Relaxed point defects in W4Se11In3 (P3)

Each is one defect in a periodic cell, named by the atoms that it adds and removes. Nearby atoms may have rearranged, and its site needn't be the most stable one. Unless it was free, the lattice is the bulk crystal's, which may come from another functional.

One interstitial Se atom (In18Se67W24, charge -2), loosely relaxed in r2SCAN+rVV10:
109
Lattice="9.9736 5.7583 0 0 11.5165 0 0 0 22.0185" pbc="T T T"
Se 1.701 0.997 1.687
Se 0.039 3.871 1.692
Se 3.369 3.872 1.696
Se 6.684 3.867 1.699
Se 1.702 6.743 1.694
Se 5.025 6.749 1.702
Se 8.345 6.74 1.694
Se 0.045 9.627 1.69
Se 3.369 9.623 1.693
Se 6.696 9.624 1.697
Se 5.027 12.5 1.696
Se 8.347 12.509 1.696
W 0.031 1.952 3.342
W 3.365 1.953 3.345
W 1.701 4.821 3.35
W 0.039 7.707 3.344
W 1.71 10.594 3.34
W 5.029 10.578 3.35
W 8.352 16.336 3.349
W 5.024 4.832 3.356
W 3.358 7.707 3.353
W 6.688 7.706 3.353
W 8.355 10.591 3.351
W 6.682 13.466 3.353
Se 1.695 1.005 4.99
Se 0.039 3.865 5.014
Se 3.367 3.867 5.018
Se 6.684 3.868 5.014
Se 1.692 6.738 5.001
Se 8.35 6.734 5.002
Se 5.022 6.755 5.016
Se 0.061 9.63 4.993
Se 3.362 9.626 5.012
Se 6.702 9.628 5.007
Se 5.019 12.494 5.002
Se 8.349 12.514 5.009
Se 8.687 15.347 8.09
Se 2.052 11.396 8.179
Se 5.447 9.537 8.321
Se 2.275 7.364 8.378
Se 8.692 7.618 8.38
Se 5.375 13.359 8.394
Se 5.203 5.589 8.543
Se 8.805 11.372 8.47
Se 2.059 3.83 8.698
In 9.898 13.486 9.455
In 3.17 9.5 9.656
In 3.124 13.215 9.726
In 6.623 15.286 9.68
In 9.853 17.16 9.723
In 6.449 7.56 9.766
In 6.52 11.437 9.841
In 9.76 9.404 9.979
In 3.137 5.663 10.296
Se 0.959 9.378 11.25
Se 7.647 5.711 11.512
Se 4.216 11.453 11.516
Se 7.564 13.504 11.482
Se 1 1.78 11.615
Se 4.459 7.753 11.634
Se 7.688 9.724 11.722
Se 4.131 4.006 12.365
Se 1.103 5.912 12.419
In 8.527 11.809 13.542
In 5.59 6.005 13.647
In 8.824 7.466 13.649
In 2.163 8.334 13.627
In 5.352 9.711 13.58
In 5.477 13.357 13.618
In 1.755 3.613 13.792
In 7.827 15.283 13.841
In 2.612 12.049 14.002
Se 0.18 10.761 14.399
Se 0.112 1.917 17.169
Se 1.774 4.817 17.169
Se 5.094 4.797 17.18
Se 0.108 7.695 17.16
Se 3.441 7.691 17.183
Se 6.753 7.685 17.172
Se 1.794 10.55 17.199
Se 5.087 10.573 17.191
Se 8.417 10.558 17.166
Se 3.438 13.448 17.188
Se 6.75 13.445 17.186
Se 8.399 16.318 17.194
W 0.115 3.846 18.823
W 3.424 3.854 18.841
W 1.772 6.732 18.833
W 5.096 6.721 18.837
W 8.417 6.724 18.834
W 0.107 9.61 18.831
W 6.755 9.605 18.835
W 1.773 12.478 18.836
W 8.422 12.482 18.826
W 3.445 9.599 18.864
W 5.096 12.484 18.852
W 6.749 15.358 18.856
Se 0.106 1.93 20.485
Se 1.759 4.813 20.489
Se 5.085 4.807 20.501
Se 0.105 7.688 20.483
Se 3.433 7.673 20.501
Se 6.758 7.686 20.49
Se 1.766 10.563 20.502
Se 5.104 10.565 20.508
Se 8.425 10.562 20.48
Se 3.425 13.449 20.497
Se 6.765 13.435 20.5
Se 8.419 16.326 20.499

One interstitial Se atom (In18Se67W24, charge +1, atomic moments summing to 0.5 μB), loosely relaxed in r2SCAN+rVV10:
109
Lattice="9.9736 5.7583 0 0 11.5165 0 0 0 22.0185" pbc="T T T"
Se 0.032 3.689 1.676
Se 3.357 3.691 1.691
Se 1.686 6.573 1.679
Se 5.003 6.579 1.684
Se 8.338 6.569 1.687
Se 0.027 9.464 1.685
Se 3.348 9.463 1.688
Se 6.677 9.456 1.677
Se 1.686 12.341 1.697
Se 4.999 12.335 1.687
Se 8.329 12.349 1.671
Se 6.668 15.226 1.685
W 0.018 1.78 3.345
W 1.689 4.647 3.331
W 5.008 4.663 3.346
W 0.023 7.542 3.326
W 3.34 7.543 3.336
W 6.674 7.531 3.329
W 1.685 10.422 3.344
W 5.016 10.419 3.339
W 8.349 10.424 3.317
W 6.656 13.306 3.327
W 8.334 16.168 3.344
W 3.348 13.296 3.353
Se 0.027 3.705 4.991
Se 3.351 3.702 5.006
Se 1.676 6.56 4.972
Se 5.003 6.594 4.985
Se 8.327 6.567 4.994
Se 0.03 9.452 4.996
Se 3.352 9.464 4.99
Se 6.707 9.455 4.958
Se 1.678 12.34 5.005
Se 5.015 12.333 5.004
Se 8.32 12.353 4.954
Se 6.668 15.214 5.001
Se 2.304 7.806 8.039
Se 5.481 9.822 7.955
Se 9.024 11.51 8.074
Se 5.542 5.807 8.35
Se 8.892 7.888 8.269
Se 8.621 15.362 8.451
Se 2.298 3.905 8.76
Se 2.248 11.939 8.758
Se 5.403 13.59 8.862
In 0.118 7.714 9.366
In 3.348 9.727 9.406
In 6.797 11.544 9.363
In 6.549 7.941 9.47
In 9.784 5.861 9.596
In 3.342 6.062 9.829
In 9.914 9.763 9.859
In 6.523 4.104 10.102
In 3.336 2.194 10.537
Se 4.359 8.142 11.329
Se 7.574 9.964 11.333
Se 7.845 6.193 11.539
Se 0.867 6.301 11.516
Se 1.062 9.86 11.463
Se 4.489 4.453 11.953
Se 1.022 2.624 12.292
Se 7.418 13.701 12.438
Se 4.285 11.935 12.541
In 8.84 15.683 12.924
In 1.819 11.79 13.112
In 2.193 7.987 13.48
In 8.932 11.558 13.692
In 2.208 4.771 13.844
In 5.164 6.748 13.797
In 8.591 7.948 13.874
In 6.175 9.97 13.945
In 5.121 14.182 14.223
Se 9.933 17.005 14.795
Se 0.039 7.518 17.236
Se 3.349 13.261 17.246
Se 6.693 13.264 17.244
Se 0.043 1.778 17.281
Se 1.694 4.631 17.257
Se 5.023 4.647 17.253
Se 3.372 7.518 17.254
Se 6.691 7.512 17.251
Se 1.737 10.373 17.287
Se 5.022 10.385 17.256
Se 8.354 10.389 17.255
Se 8.317 16.133 17.283
W 0.039 3.682 18.922
W 3.364 3.672 18.896
W 1.703 6.556 18.897
W 5.029 6.555 18.912
W 8.349 6.553 18.91
W 0.041 9.427 18.904
W 3.379 9.423 18.93
W 6.691 9.433 18.906
W 1.704 12.305 18.918
W 5.025 12.31 18.895
W 8.357 12.31 18.901
W 6.669 15.179 18.913
Se 0.038 1.754 20.57
Se 1.709 4.639 20.56
Se 5.015 4.632 20.565
Se 0.041 7.512 20.557
Se 3.362 7.502 20.57
Se 6.691 7.515 20.565
Se 1.701 10.385 20.574
Se 5.036 10.4 20.567
Se 8.347 10.398 20.567
Se 3.368 13.272 20.558
Se 6.686 13.26 20.559
Se 8.343 16.143 20.561

One interstitial Se atom (In18Se67W24, charge -1, atomic moments summing to 0.6 μB), loosely relaxed in r2SCAN+rVV10:
109
Lattice="9.9736 5.7583 0 0 11.5165 0 0 0 22.0185" pbc="T T T"
Se 0.062 3.864 1.671
Se 3.392 3.866 1.672
Se 1.727 6.735 1.673
Se 5.051 6.741 1.681
Se 8.369 6.733 1.673
Se 0.069 9.619 1.669
Se 3.394 9.613 1.67
Se 6.721 9.614 1.676
Se 1.725 12.506 1.663
Se 5.053 12.492 1.67
Se 8.373 12.499 1.675
Se 6.71 15.376 1.677
W 0.056 1.945 3.319
W 1.726 4.814 3.328
W 5.048 4.823 3.334
W 0.064 7.698 3.323
W 3.385 7.698 3.332
W 6.713 7.697 3.334
W 1.736 10.586 3.317
W 5.054 10.57 3.324
W 8.378 10.582 3.332
W 3.39 13.463 3.318
W 6.709 13.457 3.33
W 8.377 16.329 3.328
Se 1.723 0.998 4.962
Se 0.064 3.858 4.992
Se 3.391 3.858 4.993
Se 1.719 6.731 4.978
Se 5.048 6.744 4.996
Se 8.377 6.727 4.981
Se 0.088 9.622 4.967
Se 3.389 9.618 4.988
Se 6.722 9.62 4.988
Se 5.043 12.486 4.971
Se 8.375 12.505 4.989
Se 6.708 15.376 4.989
Se 8.666 15.359 8.03
Se 2.036 11.353 8.13
Se 5.403 13.275 8.328
Se 2.317 7.33 8.39
Se 8.634 7.625 8.408
Se 5.475 9.51 8.422
Se 5.143 5.546 8.628
Se 8.754 11.373 8.567
Se 2.023 3.847 8.745
In 9.924 13.507 9.35
In 3.134 13.193 9.601
In 6.612 15.211 9.601
In 3.145 9.496 9.665
In 9.836 17.161 9.663
In 6.403 7.503 9.834
In 9.717 9.379 10.022
In 6.481 11.44 9.951
In 3.086 5.655 10.398
Se 0.873 9.375 11.203
Se 7.607 5.734 11.54
Se 4.157 11.495 11.505
Se 7.436 13.557 11.529
Se 1.016 1.758 11.591
Se 4.387 7.805 11.712
Se 7.757 9.714 11.928
Se 4.035 4.057 12.517
Se 1.064 5.994 12.522
In 8.892 7.353 13.413
In 2.053 8.466 13.618
In 5.257 9.793 13.638
In 8.499 11.931 13.626
In 5.536 6.068 13.711
In 5.409 13.39 13.655
In 1.623 3.654 13.862
In 2.582 12.12 14.019
In 7.724 15.301 13.962
Se 0.138 10.787 14.369
Se 0.121 1.914 17.17
Se 1.789 4.811 17.167
Se 5.107 4.793 17.18
Se 0.119 7.692 17.159
Se 3.454 7.688 17.174
Se 6.77 7.685 17.17
Se 1.807 10.55 17.198
Se 5.103 10.572 17.191
Se 8.43 10.558 17.163
Se 3.452 13.445 17.191
Se 6.762 13.441 17.19
Se 8.405 16.316 17.204
W 0.127 3.842 18.819
W 3.439 3.851 18.84
W 1.785 6.73 18.826
W 5.11 6.72 18.83
W 8.429 6.725 18.836
W 0.12 9.605 18.83
W 6.769 9.603 18.832
W 1.784 12.477 18.836
W 8.436 12.48 18.825
W 3.458 9.597 18.855
W 5.109 12.481 18.853
W 6.759 15.354 18.858
Se 0.12 1.929 20.486
Se 1.772 4.812 20.484
Se 5.097 4.808 20.5
Se 0.12 7.685 20.482
Se 3.446 7.672 20.493
Se 6.768 7.685 20.489
Se 1.781 10.559 20.498
Se 5.116 10.56 20.505
Se 8.439 10.559 20.479
Se 3.437 13.446 20.498
Se 6.778 13.431 20.503
Se 8.432 16.323 20.499

In in place of one W atom (In19Se66W23, charge +1, atomic moments summing to 1.8 μB), relaxed in r2SCAN+rVV10:
108
Lattice="9.9736 5.7583 0 0 11.5165 0 0 0 22.0185" pbc="T T T"
Se 3.276 3.815 1.737
Se 6.566 3.794 1.693
Se 8.136 6.614 1.715
Se 4.898 6.679 1.686
Se 1.649 6.798 1.691
Se 3.385 9.568 1.681
Se 9.968 9.786 1.709
Se 1.794 12.395 1.693
Se 5.036 12.422 1.682
Se 8.297 12.564 1.685
Se 9.964 15.405 1.739
Se 6.713 9.555 1.762
W 4.941 4.783 3.378
W 1.683 4.941 3.378
W 6.482 7.59 3.385
W 3.312 7.7 3.376
In 9.957 7.676 3.405
W 1.77 10.464 3.376
W 5.006 10.532 3.378
W 8.302 10.738 3.386
W 3.453 13.385 3.374
W 6.619 13.419 3.377
W 9.957 13.476 3.376
W 8.186 16.205 3.382
Se 3.281 3.813 5.016
Se -0.001 9.647 5.017
Se 6.717 9.556 5.005
Se 6.563 3.791 5.072
Se 8.118 6.597 5.065
Se 4.888 6.68 5.072
Se 1.647 6.795 5.058
Se 3.384 9.567 5.079
Se 9.969 9.798 5.069
Se 1.799 12.398 5.056
Se 5.032 12.418 5.069
Se 8.294 12.575 5.075
Se 2.177 3.753 8.486
Se 5.522 5.667 8.457
Se 2.199 7.608 8.482
Se 8.844 7.609 8.477
Se 5.501 9.517 8.465
Se 2.2 11.422 8.475
Se 8.848 11.421 8.46
Se 5.508 13.367 8.482
Se 8.821 15.269 8.46
In 3.304 5.681 9.871
In 6.617 7.599 9.866
In 3.303 9.526 9.903
In 9.946 9.521 9.903
In 6.625 11.441 9.862
In 3.288 13.353 9.889
In 9.94 13.357 9.866
In 6.623 15.284 9.892
In 9.943 17.194 9.859
Se 4.49 3.956 11.743
Se 1.161 5.866 11.748
Se 7.808 5.853 11.739
Se 4.486 7.774 11.749
Se 1.149 9.719 11.737
Se 7.813 9.717 11.743
Se 7.801 13.529 11.745
Se 1.157 2.025 11.776
Se 4.488 11.61 11.752
In 2.281 3.904 13.63
In 5.588 5.835 13.645
In 8.865 7.747 13.624
In 2.227 7.765 13.62
In 5.603 9.639 13.633
In 2.261 11.588 13.644
In 8.908 11.601 13.641
In 5.554 13.511 13.624
In 8.915 15.397 13.627
Se 0.01 1.915 17.173
Se 1.656 4.801 17.169
Se 4.981 4.785 17.164
Se 8.308 4.805 17.168
Se 0.001 7.674 17.158
Se 3.335 7.673 17.166
Se 6.651 7.672 17.16
Se 1.656 10.546 17.166
Se 8.308 10.543 17.165
Se 4.983 10.561 17.166
Se 3.323 13.431 17.16
Se 6.66 13.431 17.166
W 0.001 3.835 18.826
W 3.32 3.832 18.82
W 1.665 6.719 18.82
W 4.994 6.708 18.819
W 8.314 6.719 18.825
W 3.326 9.593 18.819
W 6.646 9.59 18.819
W 1.669 12.466 18.825
W 4.989 12.477 18.819
W 8.318 12.466 18.818
W 9.969 15.35 18.82
W 6.65 15.352 18.82
Se 0.005 1.915 20.484
Se 1.662 4.799 20.478
Se 4.984 4.79 20.474
Se 8.309 4.796 20.477
Se 0 7.674 20.475
Se 3.33 7.673 20.472
Se 6.647 7.674 20.478
Se 1.661 10.547 20.477
Se 4.986 10.556 20.474
Se 8.307 10.55 20.477
Se 3.327 13.432 20.478
Se 6.655 13.431 20.471

In in place of one W atom (In19Se66W23, charge -1, atomic moments summing to 1.8 μB), loosely relaxed in r2SCAN+rVV10:
108
Lattice="9.9736 5.7583 0 0 11.5165 0 0 0 22.0185" pbc="T T T"
Se 1.654 0.964 1.691
Se 3.322 3.843 1.698
Se 6.643 3.841 1.7
Se 1.654 6.716 1.7
Se 4.978 6.722 1.702
Se 8.302 6.716 1.697
Se 3.321 9.598 1.698
Se 6.645 9.6 1.699
Se 9.967 9.601 1.697
Se 4.981 12.473 1.698
Se 8.303 12.481 1.702
Se 9.969 15.357 1.698
W 3.318 1.922 3.35
W 1.656 4.796 3.356
W 4.982 4.803 3.357
W 8.305 4.796 3.356
W 3.312 7.681 3.357
W 6.642 7.68 3.355
W 9.962 7.681 3.351
W 1.658 10.561 3.351
W 4.98 10.555 3.357
W 8.308 10.561 3.356
W 6.637 13.439 3.357
W 9.967 13.439 3.356
Se 1.652 0.968 5.006
Se 3.326 3.839 5.01
Se 6.643 3.84 5.019
Se 1.652 6.712 5.011
Se 4.977 6.727 5.011
Se 8.303 6.713 5.008
Se 0.003 9.601 5.01
Se 3.316 9.599 5.017
Se 6.651 9.599 5.011
Se 9.967 9.596 5.017
Se 4.975 12.472 5.01
Se 8.301 12.485 5.012
Se 2.183 3.748 8.536
Se 5.521 5.669 8.514
Se 2.188 7.619 8.527
Se 8.839 7.616 8.533
Se 5.502 9.53 8.53
Se 2.202 11.441 8.531
Se 8.845 11.427 8.522
Se 8.824 15.278 8.532
Se 5.512 13.376 8.556
In 3.3 5.689 9.911
In 6.613 7.606 9.925
In 6.628 11.45 9.938
In 9.94 13.361 9.933
In 9.949 17.207 9.928
In 3.297 9.532 9.955
In 9.95 9.529 9.959
In 3.293 13.361 9.967
In 6.625 15.299 9.972
Se 1.128 2.003 11.829
Se 4.471 3.947 11.818
Se 1.167 5.84 11.78
Se 7.796 5.828 11.784
Se 4.47 7.768 11.81
Se 1.156 9.707 11.811
Se 7.796 9.701 11.803
Se 4.481 11.599 11.821
Se 7.808 13.518 11.821
In 2.25 3.883 13.705
In 5.585 5.838 13.7
In 2.204 7.739 13.693
In 8.834 7.736 13.734
In 5.596 9.625 13.711
In 8.927 11.583 13.693
In 5.533 13.507 13.722
In 8.916 15.396 13.703
In 2.257 11.585 13.753
Se 5.041 4.807 17.101
Se 0.012 7.607 17.09
Se 3.341 7.585 17.094
Se 6.589 7.709 17.094
Se 9.858 7.748 17.121
Se 1.665 10.375 17.103
Se 8.246 10.576 17.105
Se 3.474 13.507 17.102
Se 6.74 13.473 17.097
Se 1.659 4.763 17.152
Se 8.346 4.831 17.152
Se 4.936 10.593 17.168
W 3.411 3.923 18.785
W 1.672 6.685 18.783
W 5.001 6.702 18.783
W 8.194 6.771 18.786
W 3.336 9.425 18.78
W 6.62 9.604 18.784
W 9.881 9.676 18.788
In 1.664 12.475 18.826
W 8.331 12.464 18.782
W 5.135 12.557 18.781
W 9.938 15.219 18.779
W 6.689 15.368 18.783
Se 1.662 4.761 20.425
Se 8.349 4.822 20.42
Se 4.935 10.589 20.4
Se 5.047 4.813 20.468
Se 0.012 7.61 20.469
Se 3.336 7.589 20.473
Se 6.586 7.71 20.471
Se 9.823 7.762 20.473
Se 1.67 10.364 20.459
Se 8.249 10.585 20.467
Se 3.495 13.519 20.469
Se 6.733 13.471 20.469

In in place of one W atom (In19Se66W23, charge -3), relaxed in r2SCAN+rVV10:
108
Lattice="9.9736 5.7583 0 0 11.5165 0 0 0 22.0185" pbc="T T T"
Se 1.652 0.969 1.668
Se 3.318 3.848 1.675
Se 6.64 3.845 1.677
Se 1.652 6.723 1.677
Se 4.976 6.727 1.68
Se 8.3 6.721 1.673
Se 3.317 9.604 1.674
Se 6.643 9.605 1.676
Se 9.965 9.606 1.674
Se 4.978 12.479 1.675
Se 8.3 12.486 1.681
Se 9.966 15.362 1.674
W 3.315 1.927 3.331
W 1.653 4.802 3.338
W 4.979 4.807 3.337
W 8.302 4.802 3.337
W 3.31 7.688 3.338
W 6.641 7.685 3.335
W 9.96 7.687 3.331
W 1.655 10.566 3.332
W 4.977 10.561 3.338
W 8.305 10.566 3.337
W 6.634 13.444 3.338
W 9.964 13.444 3.337
Se 1.649 0.972 4.988
Se 3.322 3.844 4.993
Se 6.64 3.845 5.001
Se 1.65 6.719 4.995
Se 4.975 6.731 4.994
Se 8.301 6.719 4.991
Se 3.314 9.605 4.999
Se 6.647 9.604 4.994
Se 9.965 9.601 4.999
Se 4.972 12.478 4.993
Se 8.299 12.488 4.995
Se 9.973 15.365 4.993
Se 2.199 3.751 8.595
Se 5.523 5.689 8.587
Se 2.195 7.632 8.617
Se 8.842 7.641 8.58
Se 5.525 9.528 8.59
Se 2.221 11.443 8.563
Se 8.867 11.452 8.614
Se 5.535 13.391 8.607
Se 8.859 15.27 8.592
In 3.308 5.694 10.002
In 6.63 7.622 10.023
In 3.322 9.557 10.041
In -0.001 11.473 9.974
In 6.643 11.459 10.017
In 3.309 13.362 10.032
In 6.65 15.312 10.035
In 9.972 9.533 10.054
In 9.959 13.381 10.067
Se 7.79 5.772 11.791
Se 4.486 11.538 11.823
Se 1.114 1.913 11.877
Se 4.464 3.897 11.89
Se 1.178 5.765 11.851
Se 4.458 7.726 11.903
Se 7.809 9.65 11.884
Se 1.157 9.671 11.869
Se 7.782 13.491 11.918
In 2.236 3.782 13.783
In 5.627 5.806 13.757
In 2.126 7.721 13.823
In 5.589 9.593 13.803
In 8.939 11.578 13.773
In 5.448 13.452 13.85
In 8.914 15.4 13.774
In 8.79 7.661 13.872
In 2.32 11.539 13.889
Se 3.459 2.026 17.045
Se 5.036 4.846 17.045
Se -0.001 7.629 17.024
Se 3.342 7.639 17.048
Se 6.589 7.742 17.024
Se 8.244 10.596 17.039
Se 1.66 4.801 17.097
Se 8.337 4.858 17.099
Se 9.874 7.769 17.064
Se 1.645 10.419 17.05
Se 4.95 10.612 17.103
Se 6.722 13.496 17.051
W 6.676 3.887 18.725
W 3.416 3.959 18.726
W 1.662 6.722 18.722
W 5.008 6.74 18.726
W 8.173 6.798 18.723
W 3.359 9.491 18.723
W 6.622 9.628 18.726
W 9.878 9.721 18.725
W 5.121 12.544 18.727
W 8.329 12.481 18.723
W 9.932 15.233 18.716
In 1.677 0.985 18.79
Se 3.484 2.042 20.417
Se 1.66 4.799 20.358
Se 8.343 4.849 20.351
Se 5.044 4.852 20.412
Se 0.001 7.632 20.413
Se 3.332 7.637 20.403
Se 6.589 7.738 20.419
Se 9.826 7.787 20.412
Se 1.647 10.396 20.402
Se 4.955 10.603 20.36
Se 8.252 10.607 20.413
Se 6.72 13.494 20.401

In in place of one W atom (In19Se66W23, charge -2, atomic moments summing to 0.9 μB), relaxed in r2SCAN+rVV10:
108
Lattice="9.9736 5.7583 0 0 11.5165 0 0 0 22.0185" pbc="T T T"
Se 1.653 0.965 1.679
Se 3.32 3.844 1.685
Se 6.641 3.84 1.687
Se 1.653 6.718 1.687
Se 4.977 6.723 1.69
Se 8.301 6.716 1.684
Se 3.319 9.599 1.685
Se 6.643 9.601 1.687
Se 9.966 9.601 1.685
Se 4.98 12.475 1.686
Se 8.302 12.481 1.69
Se 9.967 15.357 1.684
W 3.316 1.923 3.34
W 1.654 4.798 3.345
W 4.981 4.803 3.346
W 8.303 4.797 3.345
W 3.311 7.683 3.346
W 6.641 7.681 3.344
W 9.961 7.682 3.34
W 1.656 10.562 3.34
W 4.978 10.557 3.347
W 8.306 10.561 3.346
W 6.635 13.44 3.347
W 9.965 13.44 3.345
Se 1.651 0.968 4.996
Se 3.323 3.841 5
Se 6.641 3.841 5.008
Se 1.651 6.714 5.001
Se 4.976 6.727 5.001
Se 8.302 6.714 4.999
Se 0.001 9.602 5
Se 3.315 9.601 5.007
Se 6.649 9.6 5.002
Se 9.966 9.597 5.006
Se 4.974 12.474 5.002
Se 8.3 12.484 5.002
Se 5.529 5.682 8.547
Se 2.194 3.746 8.573
Se 2.187 7.634 8.567
Se 8.845 7.628 8.566
Se 5.513 9.538 8.58
Se 8.847 11.441 8.579
Se 2.211 11.454 8.578
Se 5.519 13.381 8.614
Se 8.84 15.282 8.566
In 3.306 5.7 9.944
In 6.624 7.614 9.978
In 3.305 9.543 10.009
In 9.962 9.536 10.007
In 6.634 11.456 10.01
In 3.298 13.372 10.033
In 9.947 13.376 9.997
In 6.641 15.315 10.015
In 9.955 17.22 9.972
Se 1.174 5.812 11.805
Se 7.788 5.803 11.796
Se 4.46 7.748 11.848
Se 1.107 1.973 11.871
Se 4.465 3.936 11.852
Se 1.161 9.688 11.851
Se 7.807 9.684 11.858
Se 4.48 11.581 11.868
Se 7.802 13.506 11.88
In 5.594 5.829 13.748
In 8.95 11.587 13.747
In 2.243 3.854 13.753
In 2.18 7.715 13.759
In 8.808 7.697 13.832
In 5.608 9.597 13.762
In 2.252 11.574 13.826
In 5.501 13.509 13.791
In 8.919 15.401 13.758
Se 0.005 7.603 17.048
Se 3.466 2.005 17.076
Se 1.659 4.776 17.11
Se 5.043 4.818 17.063
Se 8.335 4.83 17.111
Se 3.348 7.593 17.062
Se 6.599 7.715 17.053
Se 9.876 7.74 17.077
Se 1.645 10.383 17.08
Se 4.932 10.598 17.132
Se 8.249 10.566 17.063
Se 6.741 13.47 17.064
W 3.409 3.943 18.744
W 1.669 6.689 18.742
W 5.018 6.712 18.744
W 8.187 6.756 18.745
W 3.333 9.434 18.742
W 6.621 9.604 18.745
W 9.894 9.69 18.744
W 8.334 12.449 18.742
W 5.134 12.558 18.743
W 9.921 15.213 18.739
W 6.685 15.372 18.744
In 1.662 0.965 18.806
Se 3.492 2.023 20.426
Se 1.66 4.774 20.386
Se 5.049 4.825 20.429
Se 8.339 4.821 20.382
Se 0.005 7.603 20.43
Se 3.34 7.594 20.427
Se 6.598 7.713 20.433
Se 9.834 7.758 20.438
Se 1.649 10.361 20.413
Se 4.934 10.591 20.362
Se 8.255 10.574 20.427
Se 6.735 13.469 20.426

In in place of one Se atom (In19Se65W24, charge +1), relaxed in r2SCAN+rVV10:
108
Lattice="9.9736 5.7583 0 0 11.5165 0 0 0 22.0185" pbc="T T T"
Se 1.709 1.052 1.661
Se 0.05 3.92 1.665
Se 3.38 3.926 1.662
Se 6.705 3.927 1.664
Se 1.707 6.79 1.656
Se 5.042 6.798 1.656
Se 8.36 6.801 1.664
Se 0.052 9.682 1.668
Se 3.38 9.679 1.654
Se 6.713 9.681 1.655
Se 5.043 12.566 1.65
Se 8.366 12.561 1.664
W 0.04 2.006 3.321
W 3.383 2.006 3.309
W 1.713 4.874 3.322
W 5.042 4.884 3.322
W 8.359 4.889 3.323
W 3.369 7.745 3.301
W 0.057 7.752 3.318
W 6.697 7.767 3.318
W 1.721 10.648 3.306
W 5.054 10.645 3.299
W 8.365 10.642 3.322
W 6.704 13.523 3.316
Se 3.399 9.668 4.94
Se 1.717 1.058 4.967
Se 0.049 3.922 4.984
Se 3.385 3.921 4.978
Se 6.702 3.92 4.982
Se 1.716 6.787 4.976
Se 5.033 6.808 4.966
Se 8.352 6.805 4.984
Se 0.063 9.679 4.962
Se 6.706 9.685 4.978
Se 5.042 12.554 4.953
Se 8.363 12.562 4.981
In 1.861 10.449 7.443
Se 5.398 5.467 8.265
Se 5.349 13.083 8.378
Se 1.881 3.507 8.514
Se 8.994 15.252 8.529
Se 2.164 7.641 8.645
Se 8.725 11.116 8.588
Se 8.84 7.501 8.724
Se 5.305 9.326 8.741
In 6.547 15.099 9.703
In 3.222 5.39 9.768
In 6.516 7.247 9.836
In 3.077 13.047 9.812
In 9.781 13.127 9.821
In 6.508 11.316 9.979
In 0.269 11.421 10.166
In 9.829 9.371 10.319
In 3.344 9.108 10.53
Se 4.314 3.508 11.467
Se 7.793 5.486 11.575
Se 7.667 13.342 11.632
Se 1.114 5.774 11.675
Se 4.336 11.372 11.747
Se 4.608 7.221 11.929
Se 1.247 9.581 12.246
Se 7.624 9.648 12.278
Se 0.815 2.136 12.563
In 2.53 4.027 13.71
In 8.926 11.674 13.694
In 5.391 13.386 13.665
In 8.736 15.149 13.719
In 5.844 5.249 13.764
In 8.335 7.353 13.783
In 5.212 9.408 13.824
In 2.409 11.634 13.92
In 2.217 7.361 13.952
Se 0.018 2.056 17.107
Se 3.341 2.064 17.118
Se 1.674 4.943 17.125
Se 4.997 4.936 17.134
Se 8.328 4.939 17.126
Se 0.022 7.816 17.123
Se 3.353 7.818 17.145
Se 6.66 7.819 17.129
Se 1.669 10.678 17.13
Se 5.007 10.706 17.132
Se 8.321 10.683 17.121
Se 6.676 13.576 17.121
W 1.681 1.092 18.768
W 0.016 3.973 18.773
W 3.335 3.976 18.781
W 6.669 3.976 18.779
W 1.681 6.858 18.785
W 5.011 6.853 18.792
W 8.33 6.859 18.774
W 0.011 9.729 18.787
W 3.345 9.74 18.784
W 6.664 9.733 18.785
W 5.007 12.622 18.778
W 8.335 12.607 18.773
Se 0.022 2.053 20.426
Se 3.337 2.054 20.431
Se 1.674 4.934 20.436
Se 5.003 4.928 20.439
Se 8.325 4.94 20.437
Se 0.015 7.81 20.439
Se 3.345 7.818 20.443
Se 6.673 7.814 20.442
Se 1.677 10.695 20.435
Se 5.004 10.703 20.439
Se 8.331 10.691 20.433
Se 6.674 13.572 20.431
